Relaxed structures: Fd-3m YRh2(111) on R-3m PdCoO2(0001)

4 cells of YRh2(111) on 13 of PdCoO2(0001), with [1-10] along [52-70]; the film is strained by −4.0% and −4.0% in the plane and +3.6% along its normal. The learned potential PET-MAD placed the film on the substrate, for up to three pairs of terminations. DFT then relaxed up to 6 Å on each side of the interface, with the rest of the substrate held and the rest of the film rigid, and the same atoms of each slab alone.

The interface (26 Co, 52 O, 26 Pd, 48 Rh and 24 Y atoms), relaxed in r2SCAN+rVV10:
176
Lattice="-2.817 9.7584 0 -7.0425 -7.3188 0 0 0 38.4" pbc="T T F"
O -7.042 -4.059 7.605
O -4.225 -4.059 7.605
O -8.45 -1.619 7.605
O -5.633 -1.619 7.605
O -2.816 -1.619 7.605
O -7.042 0.821 7.605
O -4.225 0.821 7.605
O -1.407 0.821 7.605
O -8.45 3.26 7.605
O -5.633 3.26 7.605
O -2.816 3.26 7.605
O -4.225 5.7 7.605
O -2.816 8.139 7.605
Co -7.043 -5.685 8.472
Co -5.634 -3.245 8.472
Co -7.043 -0.806 8.472
Co -4.226 -0.806 8.472
Co -1.409 -0.806 8.472
Co -8.451 1.634 8.472
Co -5.634 1.634 8.472
Co -2.817 1.634 8.472
Co -7.043 4.073 8.472
Co -4.226 4.073 8.472
Co -1.409 4.073 8.472
Co -5.634 6.513 8.472
Co -2.817 6.513 8.472
O -7.041 -7.312 9.458
O -5.633 -4.872 9.458
O -7.041 -2.432 9.458
O -4.224 -2.432 9.458
O -8.45 0.007 9.458
O -5.633 0.007 9.458
O -2.816 0.007 9.458
O -7.041 2.447 9.458
O -4.224 2.447 9.458
O -1.407 2.447 9.458
O -5.633 4.886 9.458
O -2.816 4.886 9.458
O -4.224 7.326 9.458
Pd -7.04 -7.316 11.422
Pd -5.631 -4.876 11.422
Pd -7.04 -2.437 11.422
Pd -4.223 -2.437 11.422
Pd -8.448 0.003 11.422
Pd -5.631 0.003 11.422
Pd -2.814 0.003 11.422
Pd -7.04 2.442 11.422
Pd -4.223 2.442 11.422
Pd -1.406 2.442 11.422
Pd -5.631 4.882 11.422
Pd -2.814 4.882 11.422
Pd -4.223 7.322 11.422
O -7.035 -7.282 13.412
O -5.631 -4.879 13.426
O -7.011 -2.463 13.411
O -4.215 -2.43 13.429
O -8.419 0.007 13.384
O -5.626 -0.007 13.422
O -2.811 0.011 13.423
O -7.036 2.43 13.429
O -4.232 2.44 13.423
O -1.417 2.442 13.43
O -5.664 4.868 13.411
O -2.823 4.852 13.385
O -4.242 7.342 13.385
Co -8.433 -1.647 14.315
Co -4.247 5.692 14.316
Co -2.802 8.156 14.315
Co -7.043 -4.07 14.391
Co -4.224 -4.059 14.39
Co -5.625 -1.631 14.396
Co -2.808 -1.615 14.388
Co -7.036 0.804 14.388
Co -4.224 0.814 14.385
Co -1.405 0.822 14.397
Co -8.442 3.252 14.392
Co -5.638 3.253 14.396
Co -2.826 3.255 14.389
O -2.811 6.507 15.118
O -7.061 -0.859 15.33
O -1.356 -0.807 15.329
O -4.253 4.11 15.331
O -7.03 -5.711 15.36
O -5.651 -3.252 15.358
O -4.205 -0.794 15.371
O -8.452 1.608 15.352
O -5.628 1.603 15.37
O -2.84 1.637 15.373
O -7.026 4.086 15.359
O -1.419 4.078 15.353
O -5.614 6.514 15.353
Pd -2.827 6.506 17.108
Pd -6.449 -6.116 17.413
Pd -6.293 -3.542 17.409
Pd -6.974 4.781 17.422
Pd -7.236 -1.127 17.478
Pd -1.035 -0.817 17.473
Pd -3.558 -0.521 17.467
Pd -5.721 0.918 17.453
Pd -3.403 2.071 17.46
Pd -4.406 4.404 17.484
Pd -8.266 1.278 17.648
Pd -1.8 4.077 17.64
Pd -5.436 6.845 17.625
Y -4.986 -2.006 19.07
Y -1.4 1.561 19.066
Y -6.277 2.883 19.083
Y -2.797 6.515 19.501
Rh -5.631 -4.879 19.733
Rh -2.172 -1.255 19.806
Rh -7.024 0.073 19.809
Rh -3.454 3.624 19.809
Y -7.696 -2.892 20.337
Y -4.216 0.811 20.316
Y -9.136 2.096 20.341
Y -5.682 5.671 20.328
Rh -7.035 -5.277 21.985
Rh -5.269 -3.446 21.973
Rh -3.514 -1.62 22.042
Rh -5.966 -1.012 21.964
Rh -8.423 -0.394 22.046
Rh -1.752 0.217 21.956
Rh -6.673 1.436 22.027
Rh -2.457 2.639 22.035
Rh -4.925 3.255 21.971
Rh -7.389 3.866 21.989
Rh -3.156 5.073 22.036
Rh -3.874 7.534 22.029
Y -7.731 -2.844 23.649
Y -4.215 0.821 23.64
Y -5.63 5.698 23.646
Y -9.144 2.048 23.651
Rh -4.944 -2.041 24.228
Rh -1.381 1.617 24.229
Rh -6.33 2.876 24.229
Rh -2.81 6.51 24.24
Y -5.625 -4.874 24.853
Y -2.103 -1.214 24.853
Y -7.033 0.006 24.853
Y -3.512 3.665 24.853
Rh -3.869 -3.045 26.487
Rh -6.317 -2.436 26.496
Rh -4.569 -0.62 26.497
Rh -0.348 0.615 26.487
Rh -2.796 1.223 26.496
Rh -5.278 1.834 26.487
Rh -7.726 2.443 26.496
Rh -1.048 3.04 26.497
Rh -5.978 4.259 26.497
Rh -1.756 5.494 26.487
Rh -4.205 6.103 26.496
Rh -2.457 7.919 26.497
Y -5.626 -4.875 28.18
Y -2.105 -1.216 28.18
Y -7.035 0.004 28.18
Y -3.513 3.663 28.18
Rh -7.737 -2.842 28.683
Rh -4.216 0.817 28.683
Rh -9.146 2.037 28.683
Rh -5.624 5.696 28.683
Y -4.924 -2.029 29.543
Y -1.403 1.63 29.543
Y -6.332 2.85 29.543
Y -2.811 6.509 29.543
Rh -7.386 -1.414 30.843
Rh -5.631 0.411 30.843
Rh -3.865 2.245 30.843
Rh -8.795 3.465 30.843
Rh -2.109 4.07 30.843
Rh -7.039 5.29 30.843
Rh -5.274 7.125 30.843
Rh -3.518 8.95 30.843
Rh -6.684 -3.864 30.85
Rh -3.163 -0.205 30.85
Rh -8.092 1.015 30.85
Rh -4.571 4.675 30.85

The strained slab of Fd-3m YRh2(111) alone (48 Rh and 24 Y atoms), relaxed in r2SCAN+rVV10:
72
Lattice="-2.817 9.7584 0 -7.0425 -7.3188 0 0 0 25.6" pbc="T T F"
Y -4.903 -2.018 6.858
Y -1.382 1.646 6.858
Y -6.311 2.861 6.858
Y -2.791 6.525 6.858
Rh -5.663 -4.854 7.497
Rh -2.142 -1.192 7.497
Rh -7.071 0.025 7.498
Rh -3.552 3.688 7.497
Y -7.708 -2.835 8.252
Y -4.184 0.819 8.252
Y -9.116 2.044 8.253
Y -5.594 5.699 8.252
Rh -2.389 2.632 9.641
Rh -3.797 7.511 9.643
Rh -5.91 -1.021 9.651
Rh -7.319 3.858 9.651
Rh -5.219 -3.46 9.759
Rh -1.694 0.194 9.768
Rh -6.628 1.419 9.759
Rh -3.103 5.073 9.767
Rh -6.953 -5.274 9.874
Rh -3.431 -1.617 9.873
Rh -8.362 -0.396 9.875
Rh -4.84 3.262 9.874
Y -7.714 -2.838 11.486
Y -4.193 0.822 11.486
Y -9.123 2.041 11.486
Y -5.601 5.701 11.486
Rh -4.936 -2.022 11.982
Rh -1.416 1.638 11.981
Rh -6.345 2.857 11.982
Rh -2.824 6.517 11.982
Y -5.622 -4.87 12.614
Y -2.101 -1.21 12.614
Y -7.031 0.01 12.614
Y -3.51 3.669 12.614
Rh -3.867 -3.041 14.248
Rh -0.345 0.619 14.248
Rh -5.275 1.839 14.248
Rh -1.754 5.498 14.248
Rh -6.315 -2.432 14.257
Rh -4.567 -0.616 14.258
Rh -2.794 1.227 14.257
Rh -7.724 2.447 14.257
Rh -1.046 3.044 14.258
Rh -5.976 4.264 14.258
Rh -4.202 6.107 14.257
Rh -2.454 7.923 14.258
Y -5.624 -4.871 15.941
Y -2.103 -1.212 15.941
Y -7.032 0.008 15.941
Y -3.511 3.667 15.941
Rh -7.735 -2.838 16.444
Rh -4.213 0.821 16.444
Rh -9.143 2.041 16.444
Rh -5.622 5.701 16.444
Y -4.922 -2.025 17.304
Y -1.4 1.634 17.304
Y -6.33 2.854 17.304
Y -2.809 6.513 17.304
Rh -6.682 -3.86 18.611
Rh -7.384 -1.41 18.604
Rh -3.16 -0.201 18.611
Rh -5.628 0.415 18.605
Rh -8.09 1.019 18.611
Rh -3.863 2.25 18.604
Rh -8.793 3.469 18.604
Rh -2.107 4.075 18.605
Rh -4.569 4.679 18.611
Rh -7.037 5.294 18.605
Rh -5.271 7.129 18.604
Rh -3.515 8.954 18.605

The interface (26 Co, 52 O, 26 Pd, 48 Rh and 24 Y atoms), relaxed in r2SCAN+rVV10:
176
Lattice="-2.817 9.7584 0 -7.0425 -7.3188 0 0 0 36" pbc="T T F"
Pd -7.033 -7.305 6.537
Pd -5.624 -4.865 6.537
Pd -7.033 -2.426 6.537
Pd -4.216 -2.426 6.537
Pd -8.441 0.014 6.537
Pd -5.624 0.014 6.537
Pd -2.807 0.014 6.537
Pd -7.033 2.454 6.537
Pd -4.216 2.454 6.537
Pd -1.399 2.454 6.537
Pd -5.624 4.893 6.537
Pd -2.807 4.893 6.537
Pd -4.216 7.333 6.537
O -5.636 -4.877 8.602
O -7.045 -2.437 8.602
O -4.228 -2.437 8.602
O -8.453 0.003 8.602
O -5.636 0.003 8.602
O -2.819 0.003 8.602
O -0.002 0.003 8.602
O -7.045 2.442 8.602
O -4.228 2.442 8.602
O -1.411 2.442 8.602
O -5.636 4.882 8.602
O -2.819 4.882 8.602
O -4.228 7.321 8.602
Co -7.046 -4.064 9.541
Co -4.229 -4.064 9.541
Co -8.454 -1.624 9.541
Co -5.637 -1.624 9.541
Co -2.82 -1.624 9.541
Co -7.046 0.815 9.541
Co -4.229 0.815 9.541
Co -1.411 0.815 9.541
Co -8.454 3.255 9.541
Co -5.637 3.255 9.541
Co -2.82 3.255 9.541
Co -4.229 5.695 9.541
Co -2.82 8.134 9.541
O -7.045 -5.69 10.496
O -5.636 -3.251 10.496
O -7.045 -0.811 10.496
O -4.228 -0.811 10.496
O -1.411 -0.811 10.496
O -8.454 1.629 10.496
O -5.636 1.629 10.496
O -2.82 1.629 10.496
O -7.045 4.068 10.496
O -4.228 4.068 10.496
O -1.411 4.068 10.496
O -5.636 6.508 10.496
O -2.82 6.508 10.496
Pd -7.038 -5.692 12.487
Pd -5.657 -3.247 12.492
Pd -7.055 -0.804 12.486
Pd -4.229 -0.804 12.474
Pd -1.41 -0.819 12.475
Pd -8.455 1.61 12.48
Pd -5.625 1.638 12.48
Pd -2.812 1.638 12.491
Pd -7.065 4.075 12.48
Pd -4.237 4.059 12.486
Pd -1.416 4.067 12.498
Pd -5.649 6.506 12.475
Pd -2.819 6.492 12.492
O -7.025 -5.687 14.494
O -5.674 -3.246 14.509
O -7.072 -0.789 14.493
O -4.235 -0.792 14.465
O -1.404 -0.822 14.466
O -8.454 1.59 14.485
O -2.808 1.65 14.508
O -5.615 1.655 14.484
O -4.247 4.042 14.493
O -7.091 4.081 14.485
O -1.419 4.067 14.529
O -5.662 6.501 14.466
O -2.819 6.481 14.509
Co -4.231 -2.418 15.408
Co -5.638 0.037 15.416
Co -2.815 -0.013 15.408
Co -9.844 2.417 15.418
Co -7.053 2.442 15.381
Co -5.679 4.872 15.416
Co -4.257 7.317 15.409
Co -5.649 -4.866 15.469
Co -7.074 -2.414 15.456
Co -8.471 -0.007 15.468
Co -4.225 2.439 15.466
Co -1.388 2.446 15.457
Co -2.839 4.852 15.456
O -2.829 -1.624 16.394
O -5.646 -1.527 16.376
O -1.335 0.764 16.38
O -4.321 5.646 16.377
O -4.227 -4.039 16.524
O -7.036 0.807 16.481
O -4.221 0.795 16.522
O -8.476 3.241 16.482
O -5.646 3.275 16.477
O -2.855 8.129 16.528
O -7.052 -4.017 16.588
O -8.505 -1.648 16.585
O -2.788 3.229 16.583
Y -5.48 -2.816 18.004
Y -2.54 1.281 17.999
Y -3.278 6.425 18.005
Y -7.044 2.446 18.074
Rh -6.336 -5.387 18.441
Rh -7.668 -0.326 18.441
Rh -2.831 -1.624 18.472
Rh -4.339 3.307 18.451
Y -1.414 4.061 18.922
Y -5.051 0.239 19.147
Y -2.914 9.127 19.127
Y -6.147 5.273 19.155
Rh -6.718 -1.498 20.631
Rh -0.757 1.684 20.65
Rh -5.973 -3.924 20.697
Rh -4.21 -2.061 20.715
Rh -2.51 -0.195 20.702
Rh -7.337 0.992 20.731
Rh -3.225 2.266 20.681
Rh -5.647 2.908 20.736
Rh -8.148 3.414 20.712
Rh -3.815 4.699 20.665
Rh -2.073 6.553 20.686
Rh -4.56 7.158 20.697
Y -1.415 4.074 22.322
Y -4.941 0.409 22.404
Y -6.338 5.286 22.41
Y -2.821 8.961 22.395
Rh -5.656 -2.459 22.889
Rh -2.131 1.245 22.887
Rh -7.053 2.442 22.923
Rh -3.506 6.106 22.889
Y -6.347 -5.285 23.532
Y -2.826 -1.626 23.532
Y -7.755 -0.406 23.532
Y -4.234 3.254 23.532
Rh -4.591 -3.456 25.166
Rh -7.04 -2.848 25.174
Rh -5.292 -1.031 25.176
Rh -1.07 0.203 25.166
Rh -3.518 0.812 25.174
Rh -6 1.423 25.166
Rh -8.448 2.032 25.174
Rh -1.77 2.628 25.176
Rh -6.7 3.848 25.176
Rh -2.478 5.082 25.166
Rh -4.927 5.691 25.174
Rh -3.179 7.507 25.176
Y -6.348 -5.287 26.859
Y -2.827 -1.627 26.859
Y -7.757 -0.408 26.859
Y -4.236 3.252 26.859
Rh -4.938 0.406 27.362
Rh -1.417 4.065 27.362
Rh -6.346 5.285 27.362
Rh -2.825 8.944 27.362
Y -5.646 -2.441 28.222
Y -2.125 1.219 28.222
Y -7.055 2.438 28.222
Y -3.533 6.098 28.222
Rh -6.7 -6.705 29.522
Rh -4.944 -4.88 29.522
Rh -7.406 -4.276 29.529
Rh -3.179 -3.045 29.522
Rh -8.109 -1.825 29.522
Rh -1.423 -1.22 29.522
Rh -3.885 -0.616 29.529
Rh -6.353 0 29.522
Rh -8.815 0.604 29.529
Rh -4.587 1.834 29.522
Rh -2.832 3.659 29.522
Rh -5.293 4.263 29.529

The interface (26 Co, 52 O, 26 Pd, 48 Rh and 24 Y atoms), relaxed in r2SCAN+rVV10:
176
Lattice="-2.817 9.7584 0 -7.0425 -7.3188 0 0 0 38.4" pbc="T T F"
Pd -7.033 -7.305 7.131
Pd -5.624 -4.865 7.131
Pd -7.033 -2.426 7.131
Pd -4.216 -2.426 7.131
Pd -8.441 0.014 7.131
Pd -5.624 0.014 7.131
Pd -2.807 0.014 7.131
Pd -7.033 2.454 7.131
Pd -4.216 2.454 7.131
Pd -1.399 2.454 7.131
Pd -5.624 4.893 7.131
Pd -2.807 4.893 7.131
Pd -4.216 7.333 7.131
O -5.636 -4.877 9.195
O -7.045 -2.437 9.195
O -4.228 -2.437 9.195
O -8.453 0.003 9.195
O -5.636 0.003 9.195
O -2.819 0.003 9.195
O -0.002 0.003 9.195
O -7.045 2.442 9.195
O -4.228 2.442 9.195
O -1.411 2.442 9.195
O -5.636 4.882 9.195
O -2.819 4.882 9.195
O -4.228 7.321 9.195
Co -7.046 -4.064 10.134
Co -4.229 -4.064 10.134
Co -8.454 -1.624 10.134
Co -5.637 -1.624 10.134
Co -2.82 -1.624 10.134
Co -7.046 0.815 10.134
Co -4.229 0.815 10.134
Co -1.411 0.815 10.134
Co -8.454 3.255 10.134
Co -5.637 3.255 10.134
Co -2.82 3.255 10.134
Co -4.229 5.695 10.134
Co -2.82 8.134 10.134
O -7.045 -5.69 11.089
O -5.636 -3.251 11.089
O -7.045 -0.811 11.089
O -4.228 -0.811 11.089
O -1.411 -0.811 11.089
O -8.454 1.629 11.089
O -5.636 1.629 11.089
O -2.82 1.629 11.089
O -7.045 4.068 11.089
O -4.228 4.068 11.089
O -1.411 4.068 11.089
O -5.636 6.508 11.089
O -2.82 6.508 11.089
Pd -7.047 -5.672 13.084
Pd -5.633 -3.249 13.079
Pd -7.052 -0.812 13.07
Pd -4.227 -0.82 13.083
Pd -1.412 -0.821 13.078
Pd -8.452 1.63 13.069
Pd -5.637 1.621 13.069
Pd -2.803 1.616 13.084
Pd -7.044 4.073 13.083
Pd -4.237 4.069 13.079
Pd -1.43 4.056 13.085
Pd -5.639 6.506 13.099
Pd -2.83 6.504 13.083
O -7.058 -5.652 15.089
O -5.629 -3.248 15.077
O -7.064 -0.813 15.051
O -4.224 -0.828 15.085
O -1.417 -0.83 15.075
O -8.449 1.634 15.05
O -5.638 1.612 15.05
O -2.783 1.611 15.089
O -1.448 4.036 15.09
O -7.044 4.079 15.085
O -4.246 4.072 15.075
O -5.642 6.504 15.124
O -2.841 6.502 15.085
Co -5.641 -4.863 16.024
Co -7.06 -2.44 15.982
Co -8.47 0.011 16.011
Co -5.647 -0.018 16.011
Co -2.808 -0.011 16.022
Co -0.001 0.006 15.98
Co -7.034 2.44 16.011
Co -4.23 2.429 15.979
Co -2.842 4.868 16.023
Co -4.253 -2.431 16.061
Co -1.415 2.438 16.104
Co -5.641 4.855 16.061
Co -4.215 7.329 16.061
O -8.475 -1.629 16.995
O -5.709 -1.628 17.032
O -7.051 0.81 16.952
O -4.225 0.799 16.994
O -5.607 3.193 17.03
O -8.452 3.263 16.995
O -2.792 8.189 17.032
O -4.229 -4.05 17.101
O -7.025 -4.007 17.082
O -2.811 -1.637 17.098
O -1.373 0.759 17.079
O -2.89 3.24 17.079
O -4.251 5.682 17.101
Rh -5.608 -4.288 18.845
Y -7.277 -2.08 18.783
Rh -2.349 -0.322 18.847
Y -4.409 2.075 18.778
Y -9.461 2.473 18.782
Rh -3.341 4.627 18.844
Y -5.641 6.514 18.764
Rh -7.048 0.819 18.934
Rh -7.054 -4.565 20.873
Rh -5.273 -2.697 20.914
Rh -3.617 -0.844 20.902
Rh -1.84 1.073 20.877
Rh -2.384 3.501 20.859
Rh -4.891 4.107 20.907
Rh -7.325 4.632 20.898
Rh -3.181 5.995 20.906
Rh -3.952 8.353 20.923
Rh -6.031 -0.25 20.983
Rh -8.496 0.459 20.975
Rh -6.642 2.244 20.981
Y -7.766 -2.046 22.366
Y -4.218 1.631 22.368
Y -9.172 2.856 22.376
Y -5.65 6.506 22.385
Rh -4.963 -1.244 23.202
Rh -1.418 2.447 23.208
Rh -6.305 3.662 23.2
Rh -2.845 7.366 23.202
Y -5.638 -4.078 23.679
Y -2.143 -0.4 23.679
Y -7.051 0.816 23.709
Y -3.52 4.495 23.676
Rh -7.405 -5.889 25.392
Rh -8.108 -3.449 25.395
Rh -3.884 -2.23 25.392
Rh -6.348 -1.619 25.394
Rh -8.814 -1.01 25.392
Rh -4.587 0.21 25.395
Rh -9.517 1.43 25.395
Rh -2.827 2.041 25.394
Rh -5.292 2.65 25.392
Rh -7.757 3.261 25.394
Rh -5.995 5.09 25.395
Rh -4.235 6.92 25.394
Y -5.644 -4.058 27.017
Y -2.123 -0.398 27.017
Y -7.053 0.822 27.017
Y -3.532 4.481 27.017
Rh -7.758 -2.023 27.682
Rh -4.237 1.637 27.682
Rh -9.167 2.856 27.682
Rh -5.645 6.516 27.682
Y -4.937 -1.212 28.123
Y -1.416 2.448 28.123
Y -6.346 3.667 28.123
Y -2.825 7.327 28.123
Rh -5.981 -5.472 29.843
Rh -6.682 -3.059 29.831
Rh -2.46 -1.812 29.843
Rh -7.39 -0.593 29.843
Rh -3.161 0.601 29.831
Rh -8.091 1.82 29.831
Rh -3.868 3.067 29.843
Rh -4.57 5.48 29.831
Rh -4.241 -3.659 29.851
Rh -0.72 0 29.851
Rh -5.65 1.22 29.851
Rh -2.128 4.879 29.851
Y -4.928 -1.214 31.316
Y -1.407 2.446 31.316
Y -6.336 3.665 31.316
Y -2.815 7.325 31.316

The strained slab of Fd-3m YRh2(111) alone (48 Rh and 24 Y atoms), relaxed in r2SCAN+rVV10:
72
Lattice="-2.817 9.7584 0 -7.0425 -7.3188 0 0 0 25.6" pbc="T T F"
Rh -5.641 -4.067 6.556
Rh -2.119 -0.408 6.556
Rh -7.049 0.812 6.556
Rh -3.528 4.472 6.556
Y -7.752 -2.031 6.943
Y -4.231 1.628 6.943
Y -9.16 2.848 6.943
Y -5.639 6.508 6.943
Rh -7.051 -4.472 8.699
Rh -5.286 -2.644 8.707
Rh -3.529 -0.813 8.699
Rh -5.989 -0.207 8.694
Rh -8.459 0.407 8.699
Rh -1.764 1.016 8.707
Rh -6.694 2.236 8.707
Rh -2.467 3.453 8.694
Rh -4.938 4.067 8.699
Rh -7.397 4.673 8.694
Rh -3.173 5.895 8.707
Rh -3.876 8.332 8.694
Y -7.753 -2.035 10.283
Y -4.231 1.624 10.283
Y -9.161 2.844 10.283
Y -5.64 6.503 10.283
Rh -4.937 -1.224 10.91
Rh -1.415 2.436 10.91
Rh -6.345 3.656 10.91
Rh -2.824 7.315 10.91
Y -5.64 -4.069 11.472
Y -2.119 -0.409 11.472
Y -7.048 0.811 11.472
Y -3.527 4.47 11.472
Rh -7.401 -5.896 13.136
Rh -8.104 -3.456 13.138
Rh -3.879 -2.237 13.136
Rh -6.344 -1.626 13.137
Rh -8.809 -1.017 13.136
Rh -4.583 0.203 13.138
Rh -9.512 1.423 13.138
Rh -2.822 2.034 13.137
Rh -5.288 2.642 13.136
Rh -7.752 3.253 13.137
Rh -5.991 5.082 13.138
Rh -4.231 6.913 13.137
Y -5.64 -4.065 14.761
Y -2.119 -0.405 14.761
Y -7.049 0.815 14.761
Y -3.527 4.474 14.761
Rh -7.754 -2.03 15.426
Rh -4.232 1.629 15.426
Rh -9.162 2.849 15.426
Rh -5.641 6.508 15.426
Y -4.933 -1.219 15.867
Y -1.412 2.44 15.867
Y -6.342 3.66 15.867
Y -2.82 7.32 15.867
Rh -5.977 -5.479 17.587
Rh -4.237 -3.667 17.595
Rh -6.678 -3.066 17.575
Rh -2.455 -1.82 17.587
Rh -7.385 -0.6 17.587
Rh -0.716 -0.007 17.595
Rh -3.157 0.593 17.575
Rh -5.645 1.213 17.595
Rh -8.086 1.813 17.575
Rh -3.864 3.059 17.587
Rh -2.124 4.872 17.595
Rh -4.565 5.473 17.575
Y -4.924 -1.221 19.06
Y -1.402 2.438 19.06
Y -6.332 3.658 19.06
Y -2.811 7.317 19.06
